Relaxed structures from a DFT study of these cases:
- tricarbonyl(trimethylenemethane)ruthenium adsorbed on a full inhibitor layer of trichloro(propyl)silane (bound by Si(nPr)Cl3 + H* → SiC3H7Cl2* + HCl; 2.6 per nm²) on amorphous Si3N4 with 4.3 NH2 and 4.3 NH per nm²
- the reaction Ru(tmm)(CO)3 → Ru(tmm)(CO)2* + CO (Ru(tmm)(CO)3 = tricarbonyl(trimethylenemethane)ruthenium) at a full inhibitor layer of trichloro(propyl)silane (bound by Si(nPr)Cl3 + H* → SiC3H7Cl2* + HCl; 2.6 per nm²) on amorphous Si3N4 with 4.3 NH2 and 4.3 NH per nm²
- the reaction N-H* + Ru(tmm)(CO)3 → N-Ru(CO)3(tmm·H)* (Ru(tmm)(CO)3 = tricarbonyl(trimethylenemethane)ruthenium) at a full inhibitor layer of trichloro(propyl)silane (bound by Si(nPr)Cl3 + H* → SiC3H7Cl2* + HCl; 2.6 per nm²) on amorphous Si3N4 with 4.3 NH2 and 4.3 NH per nm²
- tricarbonyl(trimethylenemethane)ruthenium adsorbed on a full inhibitor layer of trichloro(propyl)silane (bound by Si(nPr)Cl3 + H* → SiC3H7Cl2* + HCl; 2.6 per nm²), less one molecule per cell, on amorphous Si3N4 with 4.3 NH2 and 4.3 NH per nm²
- the reaction N-H* + Ru(tmm)(CO)3 → N-Ru(CO)3(tmm·H)* (Ru(tmm)(CO)3 = tricarbonyl(trimethylenemethane)ruthenium) at a full inhibitor layer of trichloro(propyl)silane (bound by Si(nPr)Cl3 + H* → SiC3H7Cl2* + HCl; 2.6 per nm²), less one molecule per cell, on amorphous Si3N4 with 4.3 NH2 and 4.3 NH per nm²
- the reaction Ru(tmm)(CO)3 → Ru(tmm)(CO)2* + CO (Ru(tmm)(CO)3 = tricarbonyl(trimethylenemethane)ruthenium) at a full inhibitor layer of trichloro(propyl)silane (bound by Si(nPr)Cl3 + H* → SiC3H7Cl2* + HCl; 2.6 per nm²), less one molecule per cell, on amorphous Si3N4 with 4.3 NH2 and 4.3 NH per nm²

They can include metastable forms and reference structures, such as a clean host or a free molecule. Learned potentials proposed many of the starting structures, and made any amorphous part.

A slab (C15Cl6H52N46O2RuSi34), relaxed in r2SCAN+rVV10 with the first 39 atoms held:
156
Lattice="10.7284 0 0 0.5929 10.8538 0 0 0 30" pbc="T T F"
H 2.188 4.547 6
H 5.754 2.33 6.18
H 10.494 4.261 6.169
H 3.997 7.335 6.398
H 6.981 8.052 6.417
H 3.483 2.948 6.589
H 6.258 10.457 6.727
H 5.228 4.859 6.786
Si 1.007 4.577 6.898
H 1.956 8.568 7.009
H 10.335 1.802 7.178
N 3.734 6.919 7.282
Si 5.192 1.868 7.478
N 3.711 2.662 7.536
N 8.811 6.255 7.483
H 2.967 10.382 7.474
N 5.474 0.144 7.553
H 8.732 0.884 7.606
H 11.187 8.916 7.608
N 0.959 6.191 7.706
Si 7.428 7.49 7.714
N 8.138 0.096 7.828
Si 4.791 5.75 7.882
Si 2.231 7.385 7.867
N 10.335 8.554 8.019
N 1.193 3.546 8.275
Si 10.277 6.88 8.401
N 3.258 10.443 8.433
Si 10.619 2.415 8.501
N 6.178 6.616 8.522
Si 6.697 0.455 8.707
N 6.376 2.136 8.839
Si 2.889 3.427 8.774
Si 9.291 9.658 8.783
Si 8.696 4.95 8.914
N 7.897 8.588 8.904
N 9.094 3.269 8.985
N 3.942 4.813 9.137
N 2.371 7.853 9.543
Si 2.267 0.798 9.621
N 0.547 1.153 9.57
Si 3.483 9.26 9.636
Si 7.491 3.032 9.843
N 9.785 5.974 9.785
N 7.275 4.744 9.892
N 3.082 2.269 10.004
N 4.983 8.634 9.998
Si 6.637 8.926 10.04
Si 6.428 6.205 10.217
N 7.11 10.535 10.341
N 9.653 10.541 10.304
Si 3.933 5.08 10.824
N 3.42 10.56 10.818
Si 10.532 0.28 10.899
Si 1.978 7.046 11.089
N 7.014 7.609 11.129
N 5.01 6.281 11.219
N 2.308 5.324 11.275
Si 10.014 5.748 11.44
N 7.764 2.47 11.471
Si 8.437 10.335 11.495
Si 3.658 2.445 11.631
N 4.649 3.791 11.645
Si 4.72 7.937 11.614
N 0.978 9.675 11.563
N 0.389 7.036 11.733
N 10.509 4.113 11.782
N 3.041 7.993 12.105
N 4.744 1.256 12.209
N 10.483 1.351 12.297
Si 9.428 2.774 12.28
N 8.994 8.861 12.331
Si 4.37 10.709 12.278
Si 1.429 4.234 12.357
Si 10.657 8.564 12.358
N 8.697 6.029 12.509
Si 6.443 1.744 12.55
N 2.227 2.693 12.597
H 4.969 4.067 12.569
Si 7.931 7.534 12.562
N 5.234 9.274 12.602
Si 2.161 9.361 12.788
N 7.367 0.35 12.876
Si 1.281 1.404 13.291
H 8.599 5.361 13.268
N 2.91 10.826 13.332
H 5.8 9.187 13.432
N 0.914 8.712 13.819
H 8.079 10.772 13.779
N 9.041 3.307 13.869
N 6.239 2.731 13.967
H 6.9 3.508 13.991
N 1.333 4.813 13.981
H 0.935 5.732 14.136
N 7.192 7.794 14.127
H 9.783 3.858 14.287
H 2.206 4.748 14.49
Cl 4.574 6.208 14.501
H 8.666 2.675 14.564
H 7.736 8.523 14.59
N 0.782 1.882 14.93
H 0.706 2.903 14.876
H 10.565 1.531 15.074
Si 6.33 6.931 15.318
Cl 5.107 0.259 15.389
Si 0.542 8.606 15.438
Si 5.893 2.168 15.544
Cl 10.158 6.895 15.778
Cl 9.877 10.096 15.809
Cl 7.368 5.244 15.9
H 2.613 7.769 16.21
H 3.757 2.839 16.328
H 4.846 4.199 16.38
H 1.661 4.835 16.421
H 2.542 9.496 16.512
Cl 7.659 1.859 16.585
C 4.769 3.139 16.627
H 9.985 4.312 16.601
C 1.968 8.568 16.608
H 5.202 8.672 16.591
C 5.931 7.891 16.838
H 7.637 9.213 16.905
C 1.83 4.301 17.347
Ru 0.995 2.154 17.379
C 10.196 3.804 17.534
H 5.405 7.193 17.502
C 7.142 8.492 17.56
C 2.448 1.01 17.712
H 2.8 4.42 17.808
H 7.879 7.708 17.763
O 3.26 0.277 18.081
C 10.517 0.916 18.083
C 4.966 2.916 18.142
H 9.335 3.541 18.136
H 0.911 7.434 18.112
C 1.617 8.269 18.071
C 0.71 4.05 18.181
H 5.374 1.92 18.336
H 6.855 3.965 18.41
H 3.31 7.006 18.535
H 1.101 9.128 18.505
H 3.983 2.919 18.62
H 5.43 4.969 18.661
H 6.046 9.997 18.663
O 9.79 0.329 18.76
C 5.842 3.965 18.81
C 2.84 7.919 18.91
H 3.581 8.719 18.886
C 6.756 9.191 18.856
C 0.986 3.162 19.281
H 7.635 9.618 19.341
H 6.286 8.492 19.553
H 1.958 3.221 19.759
H 0.17 2.871 19.932
H 5.904 3.787 19.885
H 2.562 7.743 19.951

A slab (C9Cl6H46N46Si34), relaxed in r2SCAN+rVV10 with the first 39 atoms held:
141
Lattice="10.7284 0 0 0.5929 10.8538 0 0 0 27.5" pbc="T T F"
H 2.188 4.547 6
H 5.754 2.33 6.18
H 10.494 4.261 6.169
H 3.997 7.335 6.398
H 6.981 8.052 6.417
H 3.483 2.948 6.589
H 6.258 10.457 6.727
H 5.228 4.859 6.786
Si 1.007 4.577 6.898
H 1.956 8.568 7.009
H 10.335 1.802 7.178
N 3.734 6.919 7.282
Si 5.192 1.868 7.478
N 3.711 2.662 7.536
N 8.811 6.255 7.483
H 2.967 10.382 7.474
N 5.474 0.144 7.553
H 8.732 0.884 7.605
H 11.187 8.916 7.608
N 0.959 6.191 7.706
Si 7.428 7.49 7.714
N 8.138 0.096 7.828
Si 4.791 5.75 7.882
Si 2.231 7.385 7.867
N 10.335 8.554 8.019
N 1.193 3.546 8.275
Si 10.277 6.88 8.401
N 3.258 10.443 8.433
Si 10.619 2.415 8.501
N 6.178 6.616 8.522
Si 6.697 0.455 8.707
N 6.376 2.136 8.839
Si 2.889 3.427 8.774
Si 9.291 9.658 8.783
Si 8.696 4.95 8.914
N 7.897 8.588 8.904
N 9.094 3.269 8.985
N 3.942 4.813 9.137
N 2.371 7.853 9.543
Si 2.272 0.799 9.616
N 0.552 1.148 9.556
Si 3.488 9.259 9.629
Si 7.491 3.033 9.847
N 9.786 5.973 9.792
N 7.276 4.745 9.893
N 3.087 2.268 10.003
N 4.985 8.63 9.999
Si 6.639 8.923 10.043
Si 6.427 6.205 10.218
N 7.106 10.536 10.34
N 9.649 10.546 10.298
Si 3.929 5.086 10.824
N 3.433 10.559 10.806
Si 10.534 0.278 10.883
Si 1.971 7.053 11.093
N 7.025 7.603 11.129
N 5.008 6.287 11.218
N 2.306 5.334 11.288
N 7.766 2.479 11.479
Si 10.011 5.752 11.452
N 0.973 9.667 11.543
Si 8.435 10.346 11.49
Si 3.659 2.459 11.631
N 4.659 3.798 11.634
Si 4.71 7.938 11.615
N 0.385 7.045 11.749
N 10.503 4.125 11.822
N 3.034 7.995 12.116
N 4.74 1.269 12.226
N 10.494 1.35 12.267
Si 9.436 2.762 12.292
N 8.987 8.873 12.33
Si 4.374 10.712 12.269
Si 1.429 4.259 12.394
Si 10.648 8.577 12.364
H 5.005 4.072 12.549
N 8.7 6.038 12.534
Si 6.444 1.753 12.558
N 2.233 2.724 12.589
Si 7.932 7.543 12.567
N 5.244 9.275 12.593
Si 2.154 9.375 12.77
N 7.372 0.359 12.872
Si 1.286 1.423 13.264
H 8.62 5.388 13.309
N 2.913 10.828 13.296
H 5.776 9.18 13.445
N 0.885 8.768 13.833
H 8.051 10.763 13.769
N 9.046 3.202 13.92
N 6.257 2.715 13.991
N 1.31 4.867 14.013
H 7.054 3.351 14.103
H 0.841 5.757 14.137
N 7.225 7.812 14.149
H 9.811 3.716 14.347
H 2.177 4.904 14.536
Cl 4.666 6.169 14.492
H 8.793 2.45 14.551
H 7.746 8.572 14.585
N 0.963 1.841 14.887
H 0.943 2.837 15.074
H 3.556 3.22 15.256
Si 6.38 6.939 15.344
Cl 5.083 0.185 15.386
H 0.227 1.367 15.391
Si 5.655 2.179 15.497
Si 0.659 8.906 15.481
Cl 9.861 10.306 15.823
H 2.967 8.688 15.894
Cl 7.469 5.326 16.011
H 2.501 10.37 15.971
C 4.184 3.093 16.149
Cl 10.606 7.17 16.297
C 2.231 9.373 16.341
H 4.517 4.096 16.44
H 5.162 8.679 16.508
C 5.885 7.921 16.826
H 3.007 1.469 16.929
Cl 7.22 2.119 16.86
H 7.598 9.237 16.929
C 3.355 2.449 17.266
H 2.45 3.051 17.403
H 5.334 7.233 17.48
C 7.035 8.579 17.595
H 7.739 7.812 17.933
C 2.323 9.316 17.868
H 0.985 0.474 18.186
H 2.096 8.303 18.216
H 3.362 9.511 18.152
H 11.091 10.076 18.433
H 5.851 10.175 18.444
H 4.941 1.653 18.527
C 4.083 2.323 18.597
C 1.417 10.318 18.574
C 6.533 9.392 18.781
H 4.455 3.292 18.939
H 7.359 9.872 19.31
H 3.414 1.929 19.365
H 5.994 8.761 19.492
H 1.615 10.334 19.647

A slab (C16Cl6H52N46O3RuSi34), relaxed in r2SCAN+rVV10 with the first 39 atoms held:
158
Lattice="10.7284 0 0 0.5929 10.8538 0 0 0 30" pbc="T T F"
H 2.188 4.547 6
H 5.754 2.33 6.18
H 10.494 4.261 6.169
H 3.997 7.335 6.398
H 6.981 8.052 6.417
H 3.483 2.948 6.589
H 6.258 10.457 6.727
H 5.228 4.859 6.786
Si 1.007 4.577 6.898
H 1.956 8.568 7.009
H 10.335 1.802 7.178
N 3.734 6.919 7.282
Si 5.192 1.868 7.478
N 3.711 2.662 7.536
N 8.811 6.255 7.483
H 2.967 10.382 7.474
N 5.474 0.144 7.553
H 8.732 0.884 7.606
H 11.187 8.916 7.608
N 0.959 6.191 7.706
Si 7.428 7.49 7.714
N 8.138 0.096 7.828
Si 4.791 5.75 7.882
Si 2.231 7.385 7.867
N 10.335 8.554 8.019
N 1.193 3.546 8.275
Si 10.277 6.88 8.401
N 3.258 10.443 8.433
Si 10.619 2.415 8.501
N 6.178 6.616 8.522
Si 6.697 0.455 8.707
N 6.376 2.136 8.839
Si 2.889 3.427 8.774
Si 9.291 9.658 8.783
Si 8.696 4.95 8.914
N 7.897 8.588 8.904
N 9.094 3.269 8.985
N 3.942 4.813 9.137
N 2.371 7.853 9.543
Si 2.264 0.801 9.625
N 0.542 1.153 9.574
Si 3.484 9.26 9.628
Si 7.491 3.033 9.841
N 9.787 5.975 9.785
N 7.27 4.742 9.882
N 3.065 2.282 10.03
N 4.98 8.625 9.989
Si 6.632 8.922 10.032
Si 6.426 6.201 10.213
N 7.105 10.532 10.338
N 9.655 10.529 10.309
Si 3.927 5.08 10.825
N 3.432 10.556 10.804
Si 10.53 0.291 10.916
Si 1.974 7.045 11.088
N 7.021 7.602 11.109
N 5.011 6.28 11.222
N 2.301 5.326 11.263
Si 10.016 5.741 11.439
N 7.764 2.485 11.472
Si 8.435 10.315 11.487
Si 4.709 7.937 11.605
N 0.975 9.676 11.564
Si 3.627 2.453 11.676
N 4.627 3.796 11.672
N 10.527 4.116 11.781
N 0.387 7.035 11.75
N 3.035 7.994 12.11
N 4.744 1.27 12.237
N 10.48 1.356 12.313
Si 9.444 2.78 12.276
Si 4.374 10.716 12.262
Si 1.437 4.248 12.386
Si 10.654 8.568 12.356
N 8.981 8.841 12.351
Si 6.459 1.739 12.542
N 8.665 5.992 12.476
Si 7.915 7.503 12.546
H 4.941 4.097 12.59
N 5.243 9.278 12.579
N 2.21 2.7 12.673
Si 2.169 9.382 12.781
N 7.378 0.341 12.854
H 8.632 5.344 13.26
N 2.928 10.842 13.289
Si 1.247 1.406 13.404
H 5.769 9.179 13.432
N 0.923 8.741 13.828
H 8.099 10.761 13.753
N 9.081 3.315 13.874
N 6.33 2.693 14.003
H 6.969 3.49 13.992
N 1.395 4.947 13.963
H 1.268 5.951 14.01
N 7.101 7.721 14.093
H 9.931 3.702 14.277
H 8.756 2.61 14.522
H 2.184 4.678 14.533
Cl 4.481 6.09 14.482
H 7.608 8.469 14.57
N 0.694 1.651 15.032
H 10.499 1.22 15.064
Si 6.218 6.866 15.269
Cl 5.591 0.094 15.441
Cl 9.847 6.914 15.36
Si 11.11 8.523 15.379
Si 6.103 2.09 15.574
H 10.873 4.488 15.81
Cl 9.707 10.021 15.762
O 3.443 10.353 15.901
Cl 7.236 5.21 15.97
H 2.592 8.106 16.14
C 2.223 0.347 16.342
H 3.919 2.447 16.391
H 5.132 8.689 16.446
H 9.511 3.616 16.547
H 4.817 3.942 16.505
H 2.314 4.053 16.571
Cl 7.87 1.933 16.677
C 4.879 2.87 16.705
C 10.365 4.254 16.741
C 1.665 8.238 16.708
C 5.748 7.843 16.766
H 1.244 6.154 17.014
H 7.603 8.92 17.07
H 9.977 5.173 17.18
H 5.08 7.188 17.342
H 1.81 9.13 17.316
Ru 1.161 1.521 17.366
C 1.962 3.601 17.488
C 1.457 7.03 17.624
C 0.559 3.653 17.729
C 6.9 8.322 17.654
C 10.546 0.288 17.998
H 7.464 7.456 18.017
H 2.404 6.82 18.134
C 5.122 2.598 18.201
H 10.135 7.477 18.196
H 5.656 1.653 18.341
H 2.65 3.669 18.321
H 6.87 3.862 18.498
H 5.844 10.023 18.477
H 4.162 2.459 18.696
C 11.092 7.227 18.663
O 10.443 10.581 18.713
C 10.74 2.974 18.815
H 5.336 4.666 18.809
C 6.4 9.15 18.831
C 2.055 1.119 18.935
H 9.661 2.898 18.884
C 5.872 3.717 18.912
H 10.949 6.324 19.26
H 0.615 8.042 19.345
H 7.228 9.506 19.447
H 5.729 8.566 19.467
H 0.555 2.84 19.741
O 2.615 0.771 19.876
H 5.973 3.5 19.977

A slab (C13Cl4H46N46O3RuSi33), relaxed in r2SCAN+rVV10 with the first 39 atoms held:
146
Lattice="10.7284 0 0 0.5929 10.8538 0 0 0 32.5" pbc="T T F"
H 2.188 4.547 6
H 5.754 2.33 6.18
H 10.494 4.261 6.169
H 3.997 7.335 6.398
H 6.981 8.052 6.418
H 3.483 2.948 6.589
H 6.258 10.457 6.727
H 5.228 4.859 6.786
Si 1.007 4.577 6.898
H 1.956 8.568 7.009
H 10.335 1.802 7.179
N 3.734 6.919 7.282
Si 5.192 1.868 7.478
N 3.711 2.662 7.536
N 8.811 6.255 7.483
H 2.967 10.382 7.474
N 5.474 0.144 7.553
H 8.732 0.884 7.606
H 11.187 8.916 7.608
N 0.959 6.191 7.706
Si 7.428 7.49 7.714
N 8.138 0.096 7.828
Si 4.791 5.75 7.882
Si 2.231 7.385 7.867
N 10.335 8.554 8.019
N 1.193 3.546 8.275
Si 10.277 6.88 8.401
N 3.258 10.443 8.433
Si 10.619 2.415 8.501
N 6.178 6.616 8.522
Si 6.697 0.455 8.707
N 6.376 2.136 8.839
Si 2.889 3.427 8.774
Si 9.291 9.658 8.783
Si 8.696 4.95 8.914
N 7.897 8.588 8.904
N 9.094 3.269 8.985
N 3.942 4.813 9.137
N 2.371 7.853 9.543
Si 2.265 0.794 9.617
N 0.542 1.143 9.561
Si 3.487 9.259 9.629
Si 7.494 3.031 9.838
N 9.8 5.961 9.788
N 7.272 4.741 9.889
N 3.083 2.26 9.993
N 4.98 8.623 10.003
Si 6.639 8.916 10.042
Si 6.426 6.202 10.22
N 7.097 10.532 10.343
N 9.636 10.532 10.313
Si 3.922 5.095 10.824
N 3.429 10.556 10.809
Si 10.52 0.273 10.887
Si 1.965 7.06 11.092
N 7.037 7.593 11.106
N 2.294 5.342 11.264
N 5.013 6.284 11.25
Si 10.032 5.738 11.45
N 7.775 2.464 11.463
Si 8.416 10.345 11.511
Si 3.651 2.448 11.619
N 4.637 3.794 11.618
Si 4.702 7.943 11.621
N 0.968 9.669 11.553
N 11.109 7.054 11.747
N 10.527 4.11 11.831
N 3.027 7.991 12.133
N 4.74 1.268 12.22
N 10.473 1.344 12.274
Si 9.434 2.77 12.282
Si 4.378 10.706 12.27
Si 1.468 4.262 12.397
Si 10.629 8.58 12.366
N 8.962 8.871 12.366
Si 6.437 1.765 12.536
H 5.01 4.047 12.527
N 8.707 6.016 12.499
N 2.222 2.692 12.57
Si 7.919 7.514 12.556
N 5.249 9.274 12.601
Si 2.145 9.376 12.786
N 7.364 0.382 12.898
Si 1.264 1.407 13.232
H 8.661 5.393 13.297
N 2.919 10.827 13.303
H 5.778 9.125 13.455
N 0.864 8.784 13.839
H 7.906 10.702 13.755
N 6.254 2.851 13.879
N 9.017 3.204 13.915
H 7.086 3.451 13.945
N 1.612 4.989 13.946
H 1.336 5.957 14.047
N 7.066 7.665 14.054
H 6.477 6.893 14.341
H 9.835 3.57 14.392
H 8.677 2.44 14.49
H 1.282 4.445 14.734
N 0.815 1.885 14.822
H 7.65 7.926 14.841
H 3.598 8.561 15.15
H 3.639 4.042 15.179
H 10.752 1.424 15.251
Si 5.574 2.593 15.416
Cl 4.691 0.733 15.534
H 1.582 1.889 15.483
Si 0.54 8.793 15.473
C 4.376 3.883 15.978
H 4.946 4.821 16.047
Cl 10.365 6.981 15.979
H 2.935 7.179 15.994
Cl 9.79 10.186 15.964
C 3.233 8.225 16.127
C 2.022 9.075 16.538
H 2.279 10.141 16.486
Cl 7.122 2.532 16.806
H 5.229 7.724 16.83
H 2.049 5.006 17.051
C 4.364 8.312 17.143
H 3.068 2.695 17.219
O 7.278 6.06 17.2
C 3.682 3.597 17.314
H 4.691 9.345 17.276
O 10.64 2.958 17.579
H 1.742 8.868 17.576
C 2.818 4.758 17.787
H 3.423 5.654 17.942
C 8.007 5.665 17.99
H 4.433 3.366 18.077
H 4.039 7.941 18.119
C 10.093 3.735 18.218
H 2.317 4.524 18.729
Ru 9.164 4.967 19.345
C 10.483 6.354 19.314
O 0.55 7.176 19.352
H 6.671 3.719 19.944
H 8.007 2.467 20.083
C 7.701 3.499 20.198
H 6.988 5.973 20.898
C 8.013 5.705 21.122
H 10.122 3.042 21.225
C 8.37 4.321 21.156
C 9.77 4.063 21.303
H 8.564 6.402 21.741
H 10.358 4.723 21.928

A slab (C13Cl4H46N46O3RuSi33), relaxed in r2SCAN+rVV10 with the first 39 atoms held:
146
Lattice="10.7284 0 0 0.5929 10.8538 0 0 0 32.5" pbc="T T F"
H 2.188 4.547 6
H 5.754 2.33 6.18
H 10.494 4.261 6.169
H 3.997 7.335 6.398
H 6.981 8.052 6.418
H 3.483 2.948 6.589
H 6.258 10.457 6.727
H 5.228 4.859 6.786
Si 1.007 4.577 6.898
H 1.956 8.568 7.009
H 10.335 1.802 7.179
N 3.734 6.919 7.282
Si 5.192 1.868 7.478
N 3.711 2.662 7.536
N 8.811 6.255 7.483
H 2.967 10.382 7.474
N 5.474 0.144 7.553
H 8.732 0.884 7.606
H 11.187 8.916 7.608
N 0.959 6.191 7.706
Si 7.428 7.49 7.714
N 8.138 0.096 7.828
Si 4.791 5.75 7.882
Si 2.231 7.385 7.867
N 10.335 8.554 8.019
N 1.193 3.546 8.275
Si 10.277 6.88 8.401
N 3.258 10.443 8.433
Si 10.619 2.415 8.501
N 6.178 6.616 8.522
Si 6.697 0.455 8.707
N 6.376 2.136 8.839
Si 2.889 3.427 8.774
Si 9.291 9.658 8.783
Si 8.696 4.95 8.914
N 7.897 8.588 8.904
N 9.094 3.269 8.985
N 3.942 4.813 9.137
N 2.371 7.853 9.543
Si 2.268 0.796 9.618
N 0.546 1.144 9.56
Si 3.486 9.259 9.628
Si 7.492 3.031 9.842
N 9.796 5.964 9.79
N 7.273 4.742 9.89
N 3.082 2.265 10
N 4.978 8.621 9.996
Si 6.635 8.918 10.036
Si 6.424 6.202 10.219
N 7.098 10.532 10.338
N 9.64 10.539 10.305
Si 3.921 5.092 10.826
N 3.43 10.557 10.808
Si 10.525 0.273 10.884
Si 1.967 7.056 11.09
N 7.03 7.596 11.104
N 5.011 6.282 11.248
N 2.291 5.337 11.258
N 7.769 2.468 11.47
Si 10.029 5.74 11.453
Si 8.421 10.346 11.499
Si 3.646 2.45 11.63
N 4.632 3.796 11.634
Si 4.703 7.943 11.617
N 0.972 9.669 11.555
N 0.385 7.051 11.747
N 10.521 4.111 11.83
N 3.028 7.989 12.132
N 4.737 1.269 12.226
N 10.471 1.344 12.27
Si 9.433 2.77 12.284
N 8.974 8.872 12.339
Si 4.379 10.705 12.269
Si 1.461 4.266 12.4
Si 10.636 8.577 12.362
Si 6.439 1.757 12.548
H 4.993 4.058 12.546
N 8.709 6.028 12.508
Si 7.926 7.528 12.542
N 2.213 2.693 12.584
N 5.243 9.273 12.596
Si 2.148 9.373 12.789
N 7.363 0.368 12.887
Si 1.256 1.399 13.235
H 8.637 5.4 13.301
N 2.92 10.827 13.301
H 5.816 9.138 13.424
H 7.918 10.689 13.744
N 0.865 8.781 13.846
N 6.259 2.788 13.933
N 9.027 3.193 13.916
N 1.599 5.009 13.937
H 7.072 3.408 14.027
H 1.318 5.975 14.044
N 7.082 7.737 14.039
H 6.497 6.964 14.331
H 9.813 3.623 14.391
H 8.699 2.438 14.507
N 0.803 1.809 14.849
H 1.347 4.471 14.753
H 7.709 7.958 14.806
H 3.423 3.468 15.129
H 10.681 1.387 15.201
Si 5.549 2.443 15.443
Cl 4.799 0.514 15.496
H 1.544 1.648 15.522
Si 0.496 8.867 15.47
H 4.545 4.622 15.787
O 7.586 5.333 15.795
Cl 9.589 10.136 15.802
C 4.184 3.592 15.913
H 2.567 10.016 15.954
Cl 10.484 7.034 16.123
H 6.233 8.671 16.483
C 1.898 9.394 16.562
C 7.357 5.809 16.813
H 2.463 8.486 16.805
Cl 7.011 2.42 16.918
H 1.484 3.785 16.857
H 4.504 6.961 16.851
H 2.405 5.24 17.217
C 3.576 3.408 17.305
H 3.386 2.345 17.492
C 2.279 4.19 17.489
H 0.436 0.222 17.593
C 6.414 8.686 17.551
C 1.508 10.127 17.85
C 4.717 7.011 17.913
H 7.059 9.479 17.908
H 4.309 3.715 18.057
H 2.914 0.04 18.211
Ru 6.867 6.667 18.436
C 5.413 8.154 18.419
H 0.753 9.55 18.394
H 1.93 4.147 18.523
H 4.017 6.495 18.561
C 2.708 10.38 18.753
C 8.627 7.087 19.067
H 3.121 9.44 19.121
C 6.624 5.081 19.481
O 9.651 7.383 19.48
H 1.843 0.135 19.617
C 5.776 8.076 19.799
O 6.438 4.152 20.122
H 6.401 8.855 20.218
H 5.102 7.582 20.488

A slab (C13Cl4H46N46O3RuSi33), relaxed in r2SCAN+rVV10 with the first 39 atoms held:
146
Lattice="10.7284 0 0 0.5929 10.8538 0 0 0 32.5" pbc="T T F"
H 2.188 4.547 6
H 5.754 2.33 6.18
H 10.494 4.261 6.169
H 3.997 7.335 6.398
H 6.981 8.052 6.418
H 3.483 2.948 6.589
H 6.258 10.457 6.727
H 5.228 4.859 6.786
Si 1.007 4.577 6.898
H 1.956 8.568 7.009
H 10.335 1.802 7.179
N 3.734 6.919 7.282
Si 5.192 1.868 7.478
N 3.711 2.662 7.536
N 8.811 6.255 7.483
H 2.967 10.382 7.474
N 5.474 0.144 7.553
H 8.732 0.884 7.606
H 11.187 8.916 7.608
N 0.959 6.191 7.706
Si 7.428 7.49 7.714
N 8.138 0.096 7.828
Si 4.791 5.75 7.882
Si 2.231 7.385 7.867
N 10.335 8.554 8.019
N 1.193 3.546 8.275
Si 10.277 6.88 8.401
N 3.258 10.443 8.433
Si 10.619 2.415 8.501
N 6.178 6.616 8.522
Si 6.697 0.455 8.707
N 6.376 2.136 8.839
Si 2.889 3.427 8.774
Si 9.291 9.658 8.783
Si 8.696 4.95 8.914
N 7.897 8.588 8.904
N 9.094 3.269 8.985
N 3.942 4.813 9.137
N 2.371 7.853 9.543
Si 2.265 0.794 9.617
N 0.542 1.143 9.561
Si 3.487 9.259 9.629
Si 7.494 3.031 9.839
N 9.8 5.961 9.788
N 7.273 4.742 9.889
N 3.083 2.26 9.993
N 4.98 8.623 10.002
Si 6.638 8.916 10.041
Si 6.426 6.202 10.22
N 7.097 10.532 10.343
N 9.635 10.533 10.313
Si 3.922 5.095 10.825
N 3.429 10.556 10.809
Si 10.52 0.274 10.887
Si 1.965 7.06 11.091
N 7.037 7.593 11.106
N 2.294 5.342 11.264
N 5.013 6.283 11.25
Si 10.033 5.738 11.45
N 7.774 2.465 11.463
Si 8.416 10.345 11.51
Si 3.651 2.448 11.618
N 4.637 3.794 11.619
Si 4.702 7.944 11.621
N 0.968 9.669 11.551
N 11.11 7.055 11.746
N 10.527 4.11 11.832
N 3.027 7.991 12.132
N 4.74 1.267 12.219
N 10.472 1.344 12.275
Si 9.434 2.771 12.283
Si 4.377 10.706 12.27
Si 1.468 4.262 12.397
Si 10.629 8.58 12.364
N 8.962 8.871 12.365
Si 6.437 1.764 12.536
H 5.007 4.047 12.529
N 8.708 6.017 12.499
N 2.222 2.691 12.569
Si 7.919 7.514 12.556
N 5.249 9.274 12.601
Si 2.145 9.377 12.785
N 7.364 0.381 12.898
Si 1.263 1.407 13.233
H 8.66 5.393 13.296
N 2.918 10.827 13.303
H 5.78 9.125 13.454
N 0.864 8.785 13.836
H 7.906 10.701 13.754
N 6.249 2.845 13.882
N 9.016 3.205 13.915
N 1.614 4.99 13.946
H 7.076 3.452 13.951
H 1.341 5.959 14.045
N 7.065 7.666 14.053
H 6.469 6.897 14.336
H 9.835 3.567 14.394
H 8.671 2.442 14.49
H 1.28 4.448 14.733
N 0.816 1.886 14.822
H 7.65 7.917 14.843
H 3.621 4 15.192
H 3.578 8.447 15.155
H 10.752 1.423 15.25
Si 5.572 2.572 15.418
Cl 4.707 0.702 15.524
H 1.583 1.885 15.484
Si 0.54 8.792 15.47
C 4.362 3.846 15.989
Cl 10.358 6.983 15.97
Cl 9.799 10.191 15.965
H 4.92 4.79 16.061
H 2.876 7.121 16.055
C 3.208 8.161 16.147
H 2.316 10.117 16.448
C 2.027 9.062 16.532
Cl 7.12 2.512 16.806
H 5.186 7.61 16.867
H 2.007 4.915 17.067
O 7.32 6.033 17.143
H 3.081 2.628 17.231
C 4.348 8.248 17.154
H 4.719 9.271 17.237
C 3.674 3.544 17.325
O 10.596 2.848 17.643
H 1.74 8.893 17.576
C 2.784 4.685 17.8
C 8.036 5.643 17.948
H 3.367 5.596 17.955
H 4.431 3.33 18.087
H 4.011 7.937 18.147
C 10.06 3.655 18.254
H 2.292 4.437 18.744
Ru 9.151 4.943 19.335
C 10.516 6.286 19.292
O 0.607 7.083 19.328
H 6.604 3.806 19.915
H 7.887 2.506 20.109
C 7.62 3.552 20.194
H 6.988 6.069 20.821
C 8.302 4.371 21.146
C 7.998 5.767 21.071
H 10.001 3.029 21.276
C 9.688 4.064 21.325
H 8.563 6.458 21.684
H 10.29 4.715 21.946
